Relaxed point defects in Mg2HgZn2Se5 (I-4m2)

Each is one defect in a periodic cell, named by the atoms that it adds and removes. Nearby atoms may have rearranged, and its site needn't be the most stable one. Unless it was free, the lattice is the bulk crystal's, which may come from another functional.

Hg in place of one Se atom (Hg10Mg18Se44Zn18, charge -4), loosely relaxed in r2SCAN+rVV10:
90
Lattice="12.3724 0 0 0 12.3724 0 6.1862 6.1862 14.7495" pbc="T T T"
Hg 3.787 11.391 0.126
Hg 8.202 8.135 0.17
Hg 4.118 8.519 0.183
Hg 8.82 5.062 0.349
Se 4.098 1.767 1.482
Se 8.221 2.317 1.515
Se 3.769 6.065 1.468
Se 8.573 10.508 1.508
Se 12.343 2.069 1.58
Se 12.089 6.15 1.611
Se 12.657 10.326 1.622
Se 7.57 6.826 2.413
Se 4.688 9.763 2.546
Zn 2.106 2.014 2.848
Zn 6.149 2.057 2.79
Zn 10.217 2.08 2.867
Zn 1.803 6.111 2.891
Zn 9.936 6.291 2.924
Zn 10.558 10.356 2.904
Zn 2.332 10.153 3.077
Zn 5.299 6.108 3.372
Zn 7.018 10.448 3.39
Se 1.949 4.038 4.302
Se 10.201 4.169 4.271
Se 10.402 8.346 4.347
Se 2.117 12.335 4.304
Se 10.399 12.434 4.316
Se 5.996 3.972 4.367
Se 1.906 8.08 4.401
Hg 6.183 8.268 4.405
Se 6.358 12.569 4.414
Mg 8.132 4.249 5.747
Mg 4.211 12.228 5.74
Mg 12.25 4.113 5.784
Mg 4.035 7.935 5.808
Mg 8.32 8.546 5.826
Mg 12.45 12.384 5.816
Mg 3.97 3.942 5.865
Mg 12.322 8.233 5.944
Mg 8.391 12.552 5.891
Se 4.102 10.164 7.239
Se 8.251 6.312 7.255
Se 12.353 14.442 7.343
Se 3.994 5.96 7.427
Se 12.288 6.121 7.375
Se 12.41 10.35 7.37
Se 8.352 10.526 7.441
Se 4.07 14.248 7.357
Se 8.284 14.619 7.379
Mg 6.178 6.136 8.733
Mg 6.159 10.355 8.735
Mg 6.17 14.432 8.807
Mg 14.323 6.095 8.915
Mg 10.224 6.197 8.884
Mg 14.495 10.292 8.857
Mg 10.39 10.393 8.934
Mg 14.401 14.372 8.886
Mg 10.325 14.494 8.912
Se 6.173 8.246 10.117
Se 14.397 8.201 10.3
Se 10.329 8.294 10.328
Se 6.194 12.381 10.294
Se 6.142 16.482 10.298
Se 14.413 12.335 10.387
Se 10.348 12.442 10.42
Se 14.381 16.417 10.401
Se 10.297 16.53 10.414
Zn 16.554 8.131 11.556
Zn 8.162 8.351 11.567
Zn 16.533 12.318 11.722
Zn 8.23 12.393 11.732
Zn 8.167 16.537 11.743
Zn 16.482 16.457 11.738
Zn 12.38 8.291 11.799
Zn 12.369 12.321 11.875
Zn 12.37 16.534 11.858
Se 16.486 10.163 12.828
Se 8.205 6.323 12.857
Se 16.486 6.16 13.019
Se 8.249 10.323 13.025
Se 12.225 6.234 13.102
Se 8.248 14.448 13.057
Se 16.442 14.398 13.082
Se 12.579 10.297 13.179
Se 12.355 14.435 13.153
Hg 6.277 6.198 14.615
Hg 14.309 6.468 14.638
Hg 18.43 10.306 14.571
Hg 10.445 10.067 14.665
Hg 6.182 14.421 14.725

Hg in place of one Se atom (Hg10Mg18Se44Zn18, charge +1, atomic moments summing to 0.6 μB), loosely relaxed in r2SCAN+rVV10:
90
Lattice="12.3724 0 0 0 12.3724 0 6.1862 6.1862 14.7495" pbc="T T T"
Hg 4.173 4.184 0.016
Hg 8.188 4.16 0.042
Hg 12.368 8.299 0.035
Se 4.16 2.039 1.605
Se 8.249 2.037 1.639
Se 12.374 10.405 1.609
Se 12.362 6.12 1.675
Se 4.136 6.213 1.664
Se 8.232 6.211 1.67
Se 4.133 10.296 1.664
Se 8.247 10.306 1.664
Hg 12.305 2.203 1.935
Zn 2.046 10.269 2.94
Zn 6.2 2.054 2.994
Zn 2.088 6.186 2.983
Zn 6.184 6.198 3.025
Zn 10.272 6.198 3.006
Zn 6.194 10.305 3.003
Zn 10.33 10.298 2.953
Zn 2.441 2.065 3.256
Zn 9.988 2.123 3.3
Se 2.056 8.238 4.341
Se 10.321 8.261 4.346
Se 2.067 4.145 4.399
Se 6.173 4.116 4.356
Se 6.19 8.255 4.372
Se 2.05 12.34 4.354
Se 6.177 12.372 4.356
Se 10.299 12.353 4.378
Se 10.254 4.205 4.471
Mg 4.15 4.137 5.914
Mg 12.363 4.117 5.914
Mg 8.168 4.152 5.949
Mg 4.119 8.241 5.861
Mg 8.258 8.25 5.866
Mg 12.376 8.244 5.862
Mg 4.13 12.344 5.881
Mg 8.219 12.353 5.888
Mg 12.365 12.386 5.882
Se 4.123 6.199 7.388
Se 8.235 6.218 7.408
Se 12.377 6.192 7.374
Se 4.118 10.293 7.373
Se 8.245 10.3 7.379
Se 12.377 10.312 7.35
Se 4.117 14.417 7.364
Se 8.235 14.42 7.378
Se 12.372 14.426 7.381
Mg 6.175 6.187 8.908
Mg 10.316 6.176 8.883
Mg 14.431 6.178 8.888
Mg 6.18 10.293 8.879
Mg 10.319 10.312 8.86
Mg 14.426 10.305 8.871
Mg 6.172 14.403 8.886
Mg 10.303 14.417 8.876
Mg 14.437 14.424 8.885
Se 6.183 8.248 10.399
Se 14.419 8.248 10.374
Se 10.341 8.254 10.358
Se 6.181 12.343 10.4
Se 10.309 12.359 10.383
Se 14.428 12.36 10.383
Se 6.173 16.47 10.373
Se 10.325 16.475 10.366
Se 14.434 16.482 10.38
Zn 8.279 8.191 11.689
Zn 12.373 8.225 11.746
Zn 16.476 8.187 11.717
Zn 8.255 12.347 11.741
Zn 16.481 12.343 11.741
Zn 12.369 12.369 11.741
Zn 8.248 16.438 11.699
Zn 12.376 16.495 11.735
Zn 16.492 16.456 11.743
Se 8.308 6.137 12.994
Se 12.391 6.177 13.087
Se 16.518 6.152 13.055
Se 8.321 10.252 13.062
Se 12.377 10.299 13.073
Se 16.416 10.256 13.076
Se 8.231 14.401 13.085
Se 12.376 14.431 13.072
Se 16.509 14.395 13.091
Hg 6.185 10.584 14.479
Hg 6.277 6.452 14.692
Hg 10.311 14.456 14.709
Hg 14.435 14.457 14.722
Hg 10.299 18.474 14.697
Hg 14.481 18.494 14.7

Hg in place of one Se atom (Hg10Mg18Se44Zn18, charge -1, atomic moments summing to 0.6 μB), loosely relaxed in r2SCAN+rVV10:
90
Lattice="12.3724 0 0 0 12.3724 0 6.1862 6.1862 14.7495" pbc="T T T"
Hg 4.103 12.343 0.017
Hg 12.432 8.187 0.199
Hg 11.382 3.253 0.564
Se 8.066 2.1 1.522
Se 12.397 5.934 1.561
Se 8.278 6.174 1.635
Se 8.275 10.31 1.63
Se 12.442 10.459 1.58
Se 4.134 2.072 1.655
Se 4.137 6.149 1.656
Se 4.16 10.269 1.651
Hg 12.612 1.689 2.587
Zn 9.995 2.311 2.916
Zn 10.405 6.242 2.92
Zn 10.388 10.35 2.909
Zn 6.147 2.062 2.999
Zn 2.031 6.123 2.95
Zn 6.213 6.171 2.965
Zn 2.085 10.251 2.978
Zn 6.219 10.305 2.98
Zn 2.557 1.919 3.458
Se 10.329 12.481 4.228
Se 2.06 8.18 4.336
Se 6.203 8.236 4.342
Se 10.334 8.297 4.301
Se 6.23 4.125 4.369
Se 10.306 4.221 4.392
Se 6.267 12.366 4.359
Se 2.199 4.145 4.476
Se 2.332 12.127 4.6
Mg 12.431 12.417 5.743
Mg 12.418 4.105 5.84
Mg 4.13 8.215 5.839
Mg 8.278 8.264 5.827
Mg 12.374 8.255 5.839
Mg 8.334 12.392 5.839
Mg 8.261 4.164 5.903
Mg 4.239 4.145 5.959
Mg 4.369 12.264 6.053
Se 12.355 6.184 7.342
Se 8.27 10.327 7.34
Se 12.354 10.355 7.3
Se 12.366 14.419 7.337
Se 4.15 6.204 7.422
Se 8.251 6.23 7.38
Se 4.177 14.414 7.408
Se 8.275 14.443 7.359
Se 4.189 10.186 7.469
Mg 14.405 10.326 8.836
Mg 14.428 14.42 8.845
Mg 6.21 6.211 8.921
Mg 10.314 6.192 8.89
Mg 14.412 6.173 8.861
Mg 6.257 10.265 8.937
Mg 10.328 10.325 8.86
Mg 6.24 14.435 8.91
Mg 10.321 14.41 8.889
Se 14.352 8.256 10.32
Se 6.193 8.232 10.436
Se 10.282 8.27 10.366
Se 6.201 12.367 10.374
Se 10.253 12.356 10.404
Se 14.395 12.377 10.356
Se 6.201 16.497 10.385
Se 10.306 16.483 10.37
Se 14.413 16.474 10.351
Zn 12.334 8.25 11.736
Zn 16.405 8.263 11.686
Zn 12.334 12.349 11.733
Zn 16.482 12.432 11.701
Zn 12.362 16.496 11.739
Zn 16.479 16.463 11.726
Zn 8.271 8.319 11.822
Zn 8.251 16.465 11.775
Zn 8.208 12.245 11.853
Se 8.297 6.18 13.049
Se 16.484 6.179 12.981
Se 16.464 10.347 12.961
Se 12.353 6.185 13.073
Se 12.213 10.303 13.081
Se 8.215 14.393 13.1
Se 12.379 14.424 13.067
Se 16.577 14.441 13.105
Se 7.892 10.261 13.233
Hg 14.374 10.414 14.56
Hg 6.206 6.705 14.7
Hg 10.014 10.349 14.662
Hg 10.295 14.388 14.716
Hg 14.476 14.421 14.699
Hg 14.493 18.516 14.669

Zn in place of one Se atom (Hg9Mg18Se44Zn19, charge +2), loosely relaxed in r2SCAN+rVV10:
90
Lattice="12.3724 0 0 0 12.3724 0 6.1862 6.1862 14.7495" pbc="T T T"
Se 4.177 2.065 1.581
Se 8.2 2.064 1.59
Zn 12.378 2.06 1.639
Se 4.134 6.208 1.676
Se 8.232 6.208 1.679
Se 12.373 6.158 1.697
Se 4.136 10.289 1.673
Se 8.229 10.286 1.676
Se 12.373 10.333 1.692
Zn 6.185 2.068 3.013
Zn 2.1 6.196 3.005
Zn 6.18 6.2 3.035
Zn 10.272 6.2 3.001
Zn 2.099 10.297 2.998
Zn 6.179 10.312 3.035
Zn 10.27 10.299 2.993
Zn 2.443 2.06 3.195
Zn 9.941 2.067 3.201
Se 2.041 4.117 4.358
Se 6.186 4.123 4.362
Se 10.332 4.126 4.362
Se 2.056 8.249 4.356
Se 6.189 8.254 4.377
Se 10.323 8.252 4.354
Se 2.043 12.374 4.356
Se 6.189 12.386 4.363
Se 10.337 12.375 4.354
Mg 4.137 4.127 5.89
Mg 8.234 4.131 5.892
Mg 12.372 4.099 5.924
Mg 4.125 8.247 5.874
Mg 8.255 8.249 5.873
Mg 12.375 8.25 5.881
Mg 4.139 12.366 5.891
Mg 8.24 12.368 5.89
Mg 12.375 12.399 5.923
Se 4.114 6.186 7.371
Se 8.254 6.19 7.373
Se 12.372 6.183 7.372
Se 4.116 10.306 7.372
Se 8.256 10.308 7.371
Se 12.373 10.315 7.372
Se 4.119 14.433 7.374
Se 8.25 14.434 7.374
Se 12.372 14.435 7.424
Mg 6.184 6.173 8.866
Mg 10.309 6.179 8.881
Mg 14.433 6.18 8.883
Mg 6.186 10.316 8.864
Mg 10.31 10.31 8.88
Mg 14.434 10.313 8.882
Mg 6.184 14.431 8.884
Mg 10.289 14.431 8.907
Mg 14.453 14.434 8.911
Se 6.186 8.245 10.367
Se 10.304 8.245 10.384
Se 14.432 8.248 10.386
Se 6.182 12.365 10.394
Se 10.298 12.363 10.398
Se 14.438 12.365 10.401
Se 6.184 16.497 10.398
Se 10.301 16.498 10.401
Se 14.439 16.501 10.405
Zn 8.232 8.249 11.705
Zn 12.366 8.253 11.726
Zn 16.507 8.252 11.699
Zn 8.239 12.375 11.738
Zn 12.366 12.385 11.732
Zn 16.498 12.378 11.742
Zn 8.242 16.482 11.745
Zn 12.367 16.485 11.74
Zn 16.5 16.489 11.748
Se 8.292 6.205 13.083
Se 12.376 6.189 13.058
Se 16.461 6.213 13.087
Se 8.284 10.288 13.089
Se 12.373 10.314 13.06
Se 16.461 10.289 13.089
Se 8.246 14.427 13.101
Se 12.373 14.433 13.081
Se 16.505 14.432 13.102
Hg 6.186 10.555 14.585
Hg 6.192 18.303 14.573
Hg 10.362 10.402 14.74
Hg 14.384 10.4 14.743
Hg 6.19 14.43 14.744
Hg 10.325 14.435 14.728
Hg 14.423 14.433 14.726
Hg 10.368 18.476 14.743
Hg 14.385 18.474 14.746

Zn in place of one Se atom (Hg9Mg18Se44Zn19, charge +4), relaxed in r2SCAN+rVV10:
90
Lattice="12.3724 0 0 0 12.3724 0 6.1862 6.1862 14.7495" pbc="T T T"
Hg 4.218 12.318 0.01
Hg 8.148 12.322 0.015
Se 4.192 2.092 1.577
Se 8.184 2.099 1.577
Se 4.197 10.289 1.646
Se 8.18 10.291 1.644
Se 12.374 10.305 1.581
Se 12.374 6.135 1.677
Se 4.153 6.227 1.683
Se 8.221 6.233 1.686
Zn 2.208 10.104 2.916
Zn 10.169 10.127 2.918
Zn 6.189 2.114 2.999
Zn 2.113 6.209 2.964
Zn 10.265 6.229 2.964
Zn 6.186 6.206 3.056
Zn 6.19 10.285 3.079
Zn 12.387 12.036 3.146
Zn 2.628 2.204 3.305
Zn 9.759 2.21 3.296
Se 2.031 12.422 4.344
Se 6.195 12.402 4.341
Se 10.361 12.427 4.334
Se 6.184 4.139 4.376
Se 2.047 4.194 4.401
Se 10.319 4.206 4.396
Se 2.056 8.222 4.378
Se 10.322 8.24 4.378
Se 6.188 8.251 4.399
Mg 4.152 4.193 5.923
Mg 8.216 4.199 5.924
Mg 12.367 4.168 5.937
Mg 4.137 8.246 5.897
Mg 8.241 8.252 5.895
Mg 12.374 8.267 5.894
Mg 4.264 12.362 5.995
Mg 8.133 12.367 5.987
Mg 12.379 12.474 6.13
Se 4.118 6.221 7.411
Se 8.247 6.227 7.411
Se 12.369 6.232 7.381
Se 4.115 10.3 7.391
Se 8.261 10.307 7.388
Se 12.374 10.321 7.377
Se 4.115 14.463 7.36
Se 8.254 14.466 7.357
Se 12.371 14.543 7.462
Mg 6.182 6.201 8.895
Mg 10.315 6.212 8.884
Mg 14.422 6.21 8.887
Mg 6.189 10.317 8.898
Mg 10.316 10.308 8.895
Mg 14.43 10.312 8.899
Mg 6.185 14.454 8.886
Mg 10.276 14.46 8.912
Mg 14.463 14.462 8.916
Se 6.182 8.259 10.403
Se 10.308 8.261 10.393
Se 14.422 8.261 10.394
Se 6.184 12.388 10.393
Se 10.323 12.381 10.357
Se 14.416 12.384 10.366
Se 6.181 16.512 10.402
Se 10.32 16.523 10.373
Se 14.416 16.523 10.384
Zn 8.239 8.269 11.696
Zn 12.363 8.268 11.724
Zn 16.493 8.271 11.692
Zn 8.281 12.383 11.682
Zn 12.364 12.388 11.714
Zn 16.462 12.385 11.691
Zn 8.271 16.508 11.677
Zn 12.362 16.513 11.723
Zn 16.467 16.512 11.69
Se 8.385 6.202 13.048
Se 12.371 10.329 13.047
Se 12.371 14.449 13.041
Se 12.372 6.208 13.052
Se 16.355 6.21 13.053
Se 8.341 10.317 13.059
Se 16.404 10.316 13.061
Se 8.314 14.454 13.05
Se 16.434 14.456 13.057
Hg 6.183 18.151 14.202
Hg 6.186 10.692 14.38
Hg 6.189 14.055 14.456
Hg 10.387 10.447 14.733
Hg 14.355 10.457 14.733
Hg 10.367 14.401 14.711
Hg 14.375 14.406 14.709

Zn in place of one Se atom (Hg9Mg18Se44Zn19, charge -2), loosely relaxed in r2SCAN+rVV10:
90
Lattice="12.3724 0 0 0 12.3724 0 6.1862 6.1862 14.7495" pbc="T T T"
Hg 0.41 0.822 0.025
Hg 12.426 8.196 0.248
Hg 11.202 3.3 0.655
Se 12.451 10.476 1.531
Se 8.034 2.081 1.603
Se 12.396 5.937 1.582
Se 8.286 6.177 1.647
Se 4.15 10.274 1.641
Se 8.283 10.339 1.627
Se 4.035 2.023 1.708
Se 4.133 6.134 1.653
Zn 12.41 1.804 2.348
Zn 10.058 2.444 2.931
Zn 10.425 10.381 2.877
Zn 6.069 2.036 3.002
Zn 2.028 6.119 2.97
Zn 6.211 6.162 2.962
Zn 10.414 6.262 2.958
Zn 2.042 10.247 2.954
Zn 6.214 10.3 2.959
Zn 2.141 1.93 3.294
Se 10.372 12.53 4.183
Se 2.071 8.185 4.339
Se 6.205 8.232 4.342
Se 10.343 8.341 4.309
Se 6.193 4.115 4.373
Se 6.245 12.343 4.366
Se 2.165 4.151 4.471
Se 10.244 4.307 4.493
Se 2.267 12.154 4.525
Mg 12.427 12.412 5.733
Mg 12.404 4.125 5.839
Mg 4.134 8.209 5.844
Mg 8.284 8.27 5.826
Mg 12.386 8.265 5.842
Mg 8.361 12.397 5.775
Mg 4.192 4.127 5.947
Mg 8.193 4.174 5.944
Mg 4.291 12.27 5.991
Se 8.281 10.348 7.323
Se 12.378 10.36 7.313
Se 12.39 14.417 7.324
Se 4.149 6.191 7.424
Se 12.368 6.198 7.358
Se 8.233 6.25 7.408
Se 4.183 10.203 7.449
Se 4.165 14.394 7.401
Se 8.269 14.419 7.35
Mg 10.34 10.322 8.845
Mg 10.34 14.383 8.849
Mg 6.197 6.195 8.946
Mg 10.319 6.176 8.889
Mg 14.42 6.171 8.88
Mg 6.258 10.266 8.916
Mg 14.425 10.307 8.861
Mg 6.229 14.393 8.898
Mg 14.434 14.407 8.862
Se 10.332 8.267 10.339
Se 10.363 16.441 10.329
Se 6.21 8.238 10.424
Se 14.395 8.242 10.357
Se 6.195 12.343 10.387
Se 10.275 12.35 10.388
Se 14.42 12.361 10.38
Se 6.209 16.456 10.371
Se 14.44 16.466 10.365
Zn 16.455 8.2 11.743
Zn 12.345 12.341 11.743
Zn 8.296 16.378 11.712
Zn 12.358 8.225 11.756
Zn 8.315 8.287 11.785
Zn 8.235 12.229 11.843
Zn 16.499 12.404 11.758
Zn 12.387 16.486 11.755
Zn 16.498 16.485 11.764
Se 8.381 6.104 12.916
Se 16.428 10.305 13.022
Se 12.417 6.17 13.101
Se 16.66 6.158 13.061
Se 12.174 10.292 13.085
Se 8.212 14.357 13.099
Se 12.39 14.411 13.081
Se 16.586 14.43 13.118
Se 7.92 10.238 13.186
Hg 14.282 10.356 14.628
Hg 10.284 6.179 14.732
Hg 14.623 6.213 14.657
Hg 9.966 10.257 14.732
Hg 10.289 14.386 14.722
Hg 14.492 14.442 14.725

Zn in place of one Se atom (Hg9Mg18Se44Zn19, charge -4), relaxed in r2SCAN+rVV10:
90
Lattice="12.3724 0 0 0 12.3724 0 6.1862 6.1862 14.7495" pbc="T T T"
Hg 11.387 8.45 0.827
Hg 0.876 3.377 1.406
Se 8.362 2.056 1.636
Se 12.525 5.885 1.552
Se 4.169 6.164 1.647
Se 8.318 6.166 1.6
Se 4.179 10.285 1.647
Se 8.299 10.294 1.617
Se 4.352 2.022 1.651
Se 12.609 11.063 1.663
Zn 12.453 1.037 2.17
Zn 10.54 10.296 2.828
Zn 10.478 6.115 2.888
Zn 6.261 6.158 2.918
Zn 6.254 10.301 2.937
Zn 6.361 2.036 2.967
Zn 10.467 1.975 2.996
Zn 2.085 6.144 2.997
Zn 2.123 10.425 3.005
Zn 2.328 2.079 3.063
Se 6.237 8.224 4.334
Se 10.361 8.205 4.288
Se 2.079 8.287 4.321
Se 6.253 4.115 4.363
Se 10.315 4.108 4.361
Se 6.214 12.346 4.376
Se 2.216 4.161 4.539
Se 10.171 12.194 4.467
Se 2.188 12.425 4.533
Mg 12.39 4.11 5.811
Mg 8.321 8.22 5.809
Mg 12.376 8.242 5.807
Mg 4.151 8.255 5.804
Mg 12.314 12.362 5.776
Mg 8.301 4.103 5.866
Mg 4.269 4.146 5.96
Mg 8.2 12.285 5.958
Mg 4.239 12.387 5.969
Se 12.339 6.185 7.328
Se 12.326 10.3 7.32
Se 12.315 14.414 7.315
Se 4.161 6.245 7.397
Se 8.263 6.175 7.36
Se 8.217 10.207 7.422
Se 4.14 10.272 7.389
Se 8.236 14.41 7.381
Se 4.168 14.45 7.452
Mg 14.402 6.189 8.822
Mg 14.38 10.286 8.81
Mg 14.373 14.399 8.814
Mg 6.224 6.199 8.907
Mg 10.309 6.166 8.897
Mg 6.178 10.24 8.942
Mg 10.3 10.297 8.899
Mg 10.3 14.416 8.889
Mg 6.224 14.415 8.954
Se 14.339 8.245 10.306
Se 14.305 12.335 10.282
Se 14.278 16.478 10.25
Se 6.177 8.209 10.419
Se 10.298 8.231 10.381
Se 6.19 12.327 10.355
Se 10.26 12.364 10.387
Se 6.185 16.502 10.354
Se 10.251 16.472 10.386
Zn 16.388 12.299 11.633
Zn 16.368 16.415 11.571
Zn 16.376 8.254 11.712
Zn 8.275 8.232 11.846
Zn 12.339 8.226 11.783
Zn 12.313 12.343 11.769
Zn 12.306 16.474 11.768
Zn 8.219 12.397 11.862
Zn 8.212 16.445 11.866
Se 16.473 14.382 12.834
Se 16.414 6.087 12.882
Se 16.627 10.317 12.999
Se 8.062 6.161 13.118
Se 12.32 6.16 13.108
Se 8.092 10.314 13.113
Se 12.368 10.29 13.118
Se 12.275 14.411 13.109
Se 7.925 14.422 13.194
Hg 18.059 7.836 14.4
Hg 14.622 10.281 14.63
Hg 14.511 14.43 14.598
Hg 10.098 6.174 14.697
Hg 14.522 6.186 14.683
Hg 10.147 10.259 14.689
Hg 10.029 14.404 14.669

Zn in place of one Se atom (Hg9Mg18Se44Zn19, charge +1, atomic moments summing to 0.6 μB), relaxed in r2SCAN+rVV10:
90
Lattice="12.3724 0 0 0 12.3724 0 6.1862 6.1862 14.7495" pbc="T T T"
Hg 8.191 4.141 0.05
Hg 4.16 4.189 -0.001
Hg 12.365 8.334 0.018
Hg 0.174 0.415 0.077
Se 4.183 2.03 1.577
Se 12.373 10.436 1.591
Se 8.252 2.033 1.65
Se 12.359 6.145 1.666
Se 4.134 6.205 1.661
Se 8.237 6.206 1.669
Se 4.132 10.299 1.663
Se 8.256 10.319 1.662
Zn 12.167 2.233 1.814
Zn 2.038 10.271 2.931
Zn 6.203 2.047 2.995
Zn 2.084 6.186 2.974
Zn 6.187 6.188 3.019
Zn 10.275 6.208 3.014
Zn 6.2 10.306 2.996
Zn 10.337 10.319 2.961
Zn 2.457 2.025 3.203
Zn 10.089 2.164 3.224
Se 2.015 4.1 4.337
Se 2.05 8.237 4.333
Se 10.327 8.276 4.344
Se 2.028 12.342 4.343
Se 6.155 4.11 4.353
Se 6.189 8.25 4.361
Se 6.171 12.367 4.358
Se 10.308 12.386 4.361
Se 10.246 4.222 4.478
Mg 4.117 8.235 5.85
Mg 4.107 4.119 5.878
Mg 8.156 4.146 5.943
Mg 12.349 4.114 5.92
Mg 12.375 8.25 5.865
Mg 8.258 8.254 5.858
Mg 4.116 12.341 5.873
Mg 8.229 12.366 5.872
Mg 12.351 12.394 5.892
Se 4.11 6.179 7.363
Se 8.233 6.219 7.399
Se 12.38 6.194 7.377
Se 4.113 10.286 7.366
Se 8.248 10.309 7.368
Se 12.38 10.316 7.36
Se 4.105 14.415 7.358
Se 8.234 14.421 7.382
Se 12.373 14.431 7.404
Mg 6.166 6.177 8.889
Mg 10.31 6.172 8.882
Mg 14.436 6.175 8.892
Mg 6.182 10.286 8.868
Mg 10.314 10.307 8.865
Mg 14.432 10.295 8.882
Mg 6.165 14.396 8.88
Mg 10.294 14.418 8.894
Mg 14.444 14.426 8.906
Se 6.177 8.237 10.389
Se 10.335 8.247 10.366
Se 14.439 8.237 10.393
Se 6.176 12.336 10.394
Se 10.305 12.352 10.395
Se 14.432 12.353 10.394
Se 6.174 16.466 10.367
Se 10.317 16.481 10.387
Se 14.453 16.491 10.402
Zn 8.267 8.189 11.693
Zn 12.376 8.22 11.746
Zn 8.241 12.336 11.743
Zn 16.489 12.34 11.749
Zn 8.233 16.436 11.714
Zn 12.383 16.484 11.743
Zn 16.493 8.158 11.752
Zn 12.369 12.354 11.751
Zn 16.515 16.471 11.766
Se 8.272 6.141 13.02
Se 16.613 6.15 13.125
Se 12.413 6.171 13.087
Se 8.29 10.247 13.074
Se 12.378 10.289 13.079
Se 16.429 10.25 13.086
Se 8.234 14.393 13.089
Se 12.379 14.421 13.078
Se 16.503 14.397 13.096
Hg 6.172 10.513 14.558
Hg 10.316 14.455 14.715
Hg 14.432 14.46 14.738
Hg 10.31 18.458 14.669
Hg 14.518 18.509 14.687

Zn in place of one Se atom (Hg9Mg18Se44Zn19, charge +3, atomic moments summing to 0.5 μB), relaxed in r2SCAN+rVV10:
90
Lattice="12.3724 0 0 0 12.3724 0 6.1862 6.1862 14.7495" pbc="T T T"
Hg 12.375 0.245 0.044
Se 4.208 2.057 1.55
Se 8.184 2.057 1.547
Se 12.374 6.137 1.691
Se 4.146 6.218 1.68
Se 8.225 6.219 1.683
Se 12.376 10.169 1.665
Se 4.15 10.311 1.662
Se 8.228 10.307 1.67
Zn 12.382 12.473 2.654
Zn 6.199 2.09 2.981
Zn 2.112 6.182 2.984
Zn 6.183 6.197 3.048
Zn 10.264 6.185 2.981
Zn 2.134 10.094 2.954
Zn 10.251 10.095 2.959
Zn 6.185 10.29 3.035
Zn 2.602 2.137 3.245
Zn 9.786 2.144 3.246
Se 1.964 12.374 4.266
Se 6.189 12.392 4.335
Se 10.419 12.378 4.262
Se 2.046 4.135 4.377
Se 6.187 4.123 4.364
Se 10.323 4.143 4.383
Se 2.068 8.181 4.412
Se 10.308 8.18 4.414
Se 6.188 8.254 4.385
Mg 12.371 4.113 5.932
Mg 4.146 4.172 5.904
Mg 8.222 4.175 5.908
Mg 4.149 8.241 5.904
Mg 8.226 8.244 5.905
Mg 12.373 8.226 5.911
Mg 4.183 12.375 5.905
Mg 8.197 12.377 5.902
Mg 12.375 12.417 6.027
Se 4.104 14.446 7.348
Se 8.263 14.446 7.346
Se 4.122 6.201 7.407
Se 8.245 6.205 7.409
Se 12.371 6.175 7.398
Se 4.104 10.326 7.359
Se 8.265 10.33 7.359
Se 12.371 10.302 7.373
Se 12.37 14.472 7.446
Mg 6.183 6.204 8.902
Mg 10.309 6.194 8.902
Mg 14.432 6.192 8.903
Mg 6.184 10.341 8.863
Mg 10.309 10.311 8.889
Mg 14.43 10.314 8.891
Mg 6.185 14.437 8.858
Mg 10.279 14.471 8.919
Mg 14.46 14.472 8.922
Se 6.179 8.284 10.377
Se 10.304 8.258 10.394
Se 14.426 8.258 10.392
Se 6.184 12.39 10.387
Se 10.319 12.383 10.362
Se 14.416 12.385 10.369
Se 6.188 16.496 10.377
Se 10.287 16.524 10.424
Se 14.454 16.524 10.429
Zn 16.494 8.249 11.705
Zn 8.232 8.252 11.707
Zn 12.365 8.253 11.733
Zn 8.273 12.388 11.694
Zn 12.363 12.387 11.724
Zn 16.468 12.388 11.697
Zn 8.212 16.521 11.746
Zn 12.367 16.509 11.735
Zn 16.536 16.527 11.745
Se 8.203 6.227 13.107
Se 12.374 6.195 13.072
Se 16.543 6.23 13.111
Se 8.325 10.317 13.058
Se 12.372 10.323 13.051
Se 16.418 10.315 13.056
Se 8.301 14.444 13.07
Se 12.372 14.443 13.061
Se 16.445 14.447 13.068
Hg 6.184 10.703 14.412
Hg 6.185 14.189 14.542
Hg 10.375 10.428 14.739
Hg 14.37 10.429 14.739
Hg 10.36 14.442 14.737
Hg 14.386 14.442 14.736
Hg 10.307 18.473 14.673
Hg 14.437 18.465 14.676
